Relaxed structures from a DFT study of atomic F adsorbed on bare monoclinic ZrO2(001)

They can include metastable forms and reference structures, such as a clean host or a free molecule. Learned potentials proposed many of the starting structures, and made any amorphous part.

A slab (FO64Zr32, net moment 1 μB), relaxed in r2SCAN+rVV10 with the first 24 atoms held:
97
Lattice="10.2553 0 0 0 10.4642 0 0 0 27" pbc="T T F"
O 4.068 3.734 5
O 9.196 3.734 5
O 4.068 8.966 5
O 9.196 8.966 5
O 1.314 1.067 5.239
O 6.441 1.067 5.239
O 1.314 6.299 5.239
O 6.441 6.299 5.239
Zr 2.827 5.001 5.897
Zr 7.954 5.001 5.897
Zr 2.827 10.233 5.897
Zr 7.954 10.233 5.897
Zr 0.121 2.426 6.085
Zr 5.249 2.426 6.085
Zr 0.121 7.658 6.085
Zr 5.249 7.658 6.085
O 1.55 3.726 6.686
O 6.678 3.726 6.686
O 1.55 8.959 6.686
O 6.678 8.959 6.686
O 3.697 1.302 6.989
O 8.825 1.302 6.989
O 3.697 6.534 6.989
O 8.825 6.534 6.989
O 3.965 3.995 7.57
O 9.091 3.99 7.592
O 3.956 9.212 7.608
O 9.081 9.232 7.618
O 0.922 1.583 7.985
O 6.061 1.573 7.959
O 0.921 6.818 7.994
O 6.052 6.82 7.984
Zr 2.518 2.824 8.478
Zr 7.642 2.817 8.488
Zr 2.492 8.07 8.509
Zr 7.622 8.064 8.502
Zr 4.838 0.209 8.804
Zr 9.932 0.241 8.828
Zr 9.941 5.445 8.823
Zr 4.8 5.456 8.808
O 1.23 4.159 9.341
O 6.385 4.199 9.297
O 1.23 9.426 9.349
O 6.373 9.386 9.359
O 3.278 1.288 9.714
O 8.383 1.293 9.719
O 3.234 6.535 9.747
O 8.377 6.543 9.757
O 3.652 3.872 10.111
O 8.789 3.879 10.18
O 3.595 9.088 10.238
O 8.744 9.098 10.252
O 5.695 1.023 10.602
O 0.526 1.056 10.715
O 0.47 6.241 10.708
O 5.594 6.242 10.704
Zr 2.129 4.981 11.129
Zr 7.23 4.981 11.107
Zr 2.097 10.229 11.142
Zr 7.232 10.253 11.176
Zr 4.475 2.421 11.409
Zr 9.608 2.505 11.538
Zr 4.329 7.584 11.546
Zr 9.467 7.605 11.495
O 6.077 3.579 11.916
O 0.76 8.877 12
O 5.814 9.003 12.04
O 0.913 3.712 12.109
O 2.961 1.274 12.332
O 8.134 1.313 12.356
O 2.799 6.447 12.418
O 7.881 6.564 12.411
O 3.435 3.86 12.666
O 8.358 4.043 12.805
O 3.113 9.171 12.939
O 8.239 9.229 12.949
O 5.405 1.559 13.268
O 5.112 6.866 13.422
O 0.186 1.746 13.507
O 0.058 6.742 13.487
Zr 2.008 2.689 13.809
Zr 1.493 8.14 13.838
Zr 6.893 2.86 13.886
Zr 6.581 8.177 13.882
Zr 4.173 0.19 13.99
Zr 9.161 0.309 14.051
Zr 3.915 5.252 14.129
Zr 8.74 5.682 14.122
O 5.563 4.191 14.591
O 0.386 9.454 14.73
O 2.297 4.31 14.907
O 5.516 9.475 14.874
O 2.934 1.322 14.965
O 7.826 1.362 14.969
O 2.961 7.038 15.041
O 7.702 6.993 15.057
F 8.325 4.088 15.313

A slab (FO64Zr32, net moment 1 μB), relaxed in r2SCAN+rVV10 with the first 24 atoms held:
97
Lattice="10.2553 0 0 0 10.4642 0 0 0 27" pbc="T T F"
O 4.068 3.734 5
O 9.196 3.734 5
O 4.068 8.966 5
O 9.196 8.966 5
O 1.314 1.067 5.239
O 6.441 1.067 5.239
O 1.314 6.299 5.239
O 6.441 6.299 5.239
Zr 2.827 5.001 5.897
Zr 7.954 5.001 5.897
Zr 2.827 10.233 5.897
Zr 7.954 10.233 5.897
Zr 0.121 2.426 6.085
Zr 5.249 2.426 6.085
Zr 0.121 7.658 6.085
Zr 5.249 7.658 6.085
O 1.55 3.726 6.686
O 6.678 3.726 6.686
O 1.55 8.959 6.686
O 6.678 8.959 6.686
O 3.697 1.302 6.989
O 8.825 1.302 6.989
O 3.697 6.534 6.989
O 8.825 6.534 6.989
O 3.963 3.995 7.572
O 9.088 3.987 7.612
O 3.954 9.209 7.607
O 9.081 9.232 7.616
O 0.926 1.58 7.976
O 6.063 1.578 7.956
O 0.925 6.813 7.991
O 6.051 6.824 7.982
Zr 2.51 2.828 8.475
Zr 7.631 2.825 8.505
Zr 2.488 8.072 8.512
Zr 7.624 8.064 8.5
Zr 4.843 0.208 8.795
Zr 9.924 0.25 8.821
Zr 9.943 5.448 8.83
Zr 4.804 5.46 8.807
O 6.399 4.223 9.299
O 1.222 9.429 9.347
O 1.217 4.144 9.359
O 6.371 9.385 9.356
O 3.284 1.296 9.709
O 8.383 1.302 9.719
O 3.239 6.539 9.748
O 8.386 6.548 9.75
O 3.644 3.878 10.111
O 8.788 3.897 10.245
O 3.592 9.094 10.24
O 8.741 9.112 10.252
O 5.698 1.025 10.582
O 0.534 1.084 10.695
O 5.599 6.243 10.7
O 0.49 6.254 10.698
Zr 2.127 4.985 11.138
Zr 7.227 5.004 11.142
Zr 2.089 10.233 11.137
Zr 7.227 10.253 11.176
Zr 4.446 2.402 11.377
Zr 4.335 7.585 11.545
Zr 9.474 7.611 11.488
Zr 9.635 2.504 11.561
O 6.075 3.556 11.878
O 0.762 8.912 12.012
O 5.827 8.994 12.035
O 0.91 3.741 12.161
O 2.948 1.267 12.328
O 8.137 1.321 12.36
O 2.823 6.43 12.421
O 7.908 6.584 12.385
O 3.456 3.839 12.677
O 3.125 9.15 12.937
O 8.326 4.038 12.951
O 8.251 9.249 12.965
O 5.394 1.497 13.202
O 0.076 6.787 13.435
O 5.141 6.851 13.408
O 0.223 1.702 13.482
Zr 2.033 2.687 13.843
Zr 6.832 2.788 13.806
Zr 1.493 8.162 13.846
Zr 6.632 8.132 13.873
Zr 4.188 0.138 13.984
Zr 9.167 0.328 14.069
Zr 3.962 5.234 14.132
Zr 8.861 5.667 14.176
O 5.648 4.185 14.603
O 0.381 9.467 14.749
O 5.572 9.465 14.853
O 2.966 1.29 14.961
O 7.873 1.474 14.978
O 2.418 4.27 14.96
O 2.984 7.037 15.008
O 7.714 6.94 15.065
F 9.515 4.406 15.494

A slab (FO64Zr32, net moment 1 μB), relaxed in r2SCAN+rVV10 with the first 24 atoms held:
97
Lattice="10.2553 0 0 0 10.4642 0 0 0 27" pbc="T T F"
O 4.068 3.734 5
O 9.196 3.734 5
O 4.068 8.966 5
O 9.196 8.966 5
O 1.314 1.067 5.239
O 6.441 1.067 5.239
O 1.314 6.299 5.239
O 6.441 6.299 5.239
Zr 2.827 5.001 5.897
Zr 7.954 5.001 5.897
Zr 2.827 10.233 5.897
Zr 7.954 10.233 5.897
Zr 0.121 2.426 6.085
Zr 5.249 2.426 6.085
Zr 0.121 7.658 6.085
Zr 5.249 7.658 6.085
O 1.55 3.726 6.686
O 6.678 3.726 6.686
O 1.55 8.959 6.686
O 6.678 8.959 6.686
O 3.697 1.302 6.989
O 8.825 1.302 6.989
O 3.697 6.534 6.989
O 8.825 6.534 6.989
O 3.954 3.987 7.61
O 9.08 3.994 7.614
O 3.96 9.224 7.587
O 9.085 9.22 7.613
O 0.927 1.584 7.982
O 6.054 1.59 7.973
O 0.929 6.813 7.972
O 6.057 6.816 7.971
Zr 2.491 2.842 8.508
Zr 7.619 2.838 8.504
Zr 2.503 8.064 8.486
Zr 7.628 8.062 8.502
Zr 4.803 0.235 8.801
Zr 9.94 0.229 8.821
Zr 4.823 5.455 8.814
Zr 9.932 5.474 8.817
O 1.229 4.19 9.341
O 6.367 4.175 9.347
O 1.23 9.401 9.336
O 6.383 9.442 9.308
O 3.258 1.319 9.74
O 8.393 1.328 9.743
O 3.27 6.548 9.732
O 8.392 6.554 9.73
O 3.606 3.879 10.24
O 8.742 3.894 10.249
O 3.639 9.121 10.167
O 8.763 9.131 10.251
O 5.654 6.259 10.637
O 0.508 1.029 10.675
O 5.634 1.033 10.661
O 0.523 6.283 10.665
Zr 2.104 10.208 11.145
Zr 7.202 10.222 11.136
Zr 2.082 4.995 11.158
Zr 7.213 5.008 11.179
Zr 4.399 7.64 11.443
Zr 4.365 2.367 11.511
Zr 9.521 2.401 11.479
Zr 9.575 7.66 11.518
O 6.026 8.816 11.932
O 0.802 3.662 12
O 5.894 3.695 12.027
O 0.884 8.892 12.055
O 2.875 1.216 12.394
O 8 1.272 12.385
O 2.887 6.528 12.368
O 8.091 6.499 12.366
O 3.311 9.131 12.808
O 3.168 3.935 12.933
O 8.278 3.959 12.981
O 8.334 9.19 12.997
O 5.252 1.542 13.344
O 5.322 6.745 13.271
O 0.133 1.541 13.365
O 0.219 6.822 13.382
Zr 6.684 2.85 13.883
Zr 1.599 2.85 13.905
Zr 1.871 7.952 13.878
Zr 6.767 8.035 13.865
Zr 4.114 5.391 14.042
Zr 3.947 0.193 14.139
Zr 8.988 0.367 14.064
Zr 9.179 5.501 14.086
O 5.627 9.449 14.647
O 0.399 4.199 14.749
O 0.17 9.254 14.697
O 5.559 4.185 14.805
O 7.829 1.59 15.027
O 2.81 1.656 14.967
O 2.826 6.544 14.968
O 7.905 6.726 14.983
F 2.656 9.344 15.26
